Relaxed structures: P42/mnm GeO2(110) on P42/mnm MgH2(110)

1 cell of GeO2(110) on 1 of MgH2(110), with [001] along [001]; the film is strained by +3.9% and +1.6% in the plane and −1.1% along its normal. The learned potential PET-MAD placed the film on the substrate, for up to three pairs of terminations. DFT then relaxed up to 6 Å on each side of the interface, with the rest of the substrate held and the rest of the film rigid, and the same atoms of each slab alone.

The interface (12 Ge, 24 H, 12 Mg and 24 O atoms), relaxed in r2SCAN+rVV10:
72
Lattice="2.9877 0 0 0 6.3181 0 0 0 50.4" pbc="T T F"
H 0.012 6.309 6.809
Mg 1.504 6.31 7.905
H 1.497 1.965 8.04
H 1.497 4.335 8.02
Mg 0.005 3.152 8.267
H 0.001 6.309 9.323
H 0.001 3.158 10.11
Mg 0.002 6.312 11.238
H 1.495 1.239 11.306
Mg 1.494 3.153 11.345
H 1.495 5.068 11.312
H 0 3.159 12.522
H 0 0 13.214
Mg 1.494 0 14.448
H 1.494 1.926 14.448
Mg 0 3.159 14.448
H 1.494 4.392 14.448
H 0 0 15.681
H 0 3.159 16.373
Mg 0 0 17.607
H 1.494 1.233 17.607
Mg 1.494 3.159 17.607
H 1.494 5.085 17.607
H 0 3.159 18.84
H 0 0 19.532
Mg 1.493 0.004 20.774
H 1.493 1.933 20.775
Mg 2.987 3.163 20.764
H 1.493 4.393 20.774
H 2.987 0.005 21.983
H 2.986 3.169 22.715
H 1.492 1.283 23.833
H 1.492 5.057 23.837
Mg 2.986 0.011 23.905
Mg 1.492 3.17 23.898
H 2.984 3.175 25.307
O 2.985 0.018 25.845
Ge 1.491 0.018 26.993
O 1.491 1.96 26.969
Ge 2.985 3.177 27.021
O 1.491 4.393 26.969
O 2.985 0.018 28.222
O 2.985 3.177 28.883
Ge 2.985 0.019 30.08
O 1.491 1.25 30.089
Ge 1.491 3.178 30.089
O 1.491 5.106 30.088
O 2.984 3.18 31.269
O 2.984 0.019 31.959
Ge 1.49 0.02 33.152
O 1.491 1.957 33.151
Ge 2.984 3.179 33.153
O 1.49 4.401 33.154
O 2.984 0.021 34.346
O 2.984 3.178 35.036
Ge 2.984 0.02 36.23
O 1.49 1.242 36.232
Ge 1.49 3.179 36.229
O 1.491 5.116 36.228
O 2.984 3.18 37.423
O 2.984 0.019 38.114
Ge 1.49 0.019 39.252
O 1.491 1.934 39.296
Ge 2.984 3.179 39.346
O 1.491 4.423 39.298
O 2.983 0.021 40.478
O 2.986 3.176 41.197
Ge 2.981 0.019 42.271
O 1.487 1.183 42.549
O 1.488 5.171 42.542
Ge 1.485 3.178 42.563
O 2.978 3.183 43.606

The strained slab of P42/mnm GeO2(110) alone (12 Ge and 24 O atoms), relaxed in r2SCAN+rVV10:
36
Lattice="2.9877 0 0 0 6.3181 0 0 0 32" pbc="T T F"
O 2.977 0.025 7.084
Ge 1.483 0.025 8.121
O 1.485 2.017 8.163
O 1.485 4.352 8.164
Ge 2.978 3.185 8.424
O 2.98 0.026 9.493
O 2.98 3.185 10.215
Ge 2.981 0.025 11.339
O 1.487 1.269 11.396
Ge 1.487 3.184 11.437
O 1.487 5.1 11.395
O 2.981 3.185 12.579
O 2.981 0.024 13.269
Ge 1.487 0.025 14.462
O 1.488 1.963 14.461
Ge 2.981 3.184 14.462
O 1.487 4.406 14.464
O 2.981 0.026 15.656
O 2.981 3.183 16.346
Ge 2.981 0.025 17.54
O 1.487 1.247 17.541
Ge 1.487 3.184 17.539
O 1.488 5.122 17.538
O 2.981 3.185 18.733
O 2.981 0.024 19.423
Ge 1.487 0.025 20.562
O 1.488 1.939 20.605
O 1.488 4.429 20.608
Ge 2.981 3.184 20.655
O 2.98 0.026 21.788
O 2.983 3.181 22.507
Ge 2.978 0.025 23.581
O 1.484 1.188 23.859
Ge 1.482 3.183 23.872
O 1.485 5.176 23.851
O 2.975 3.188 24.916
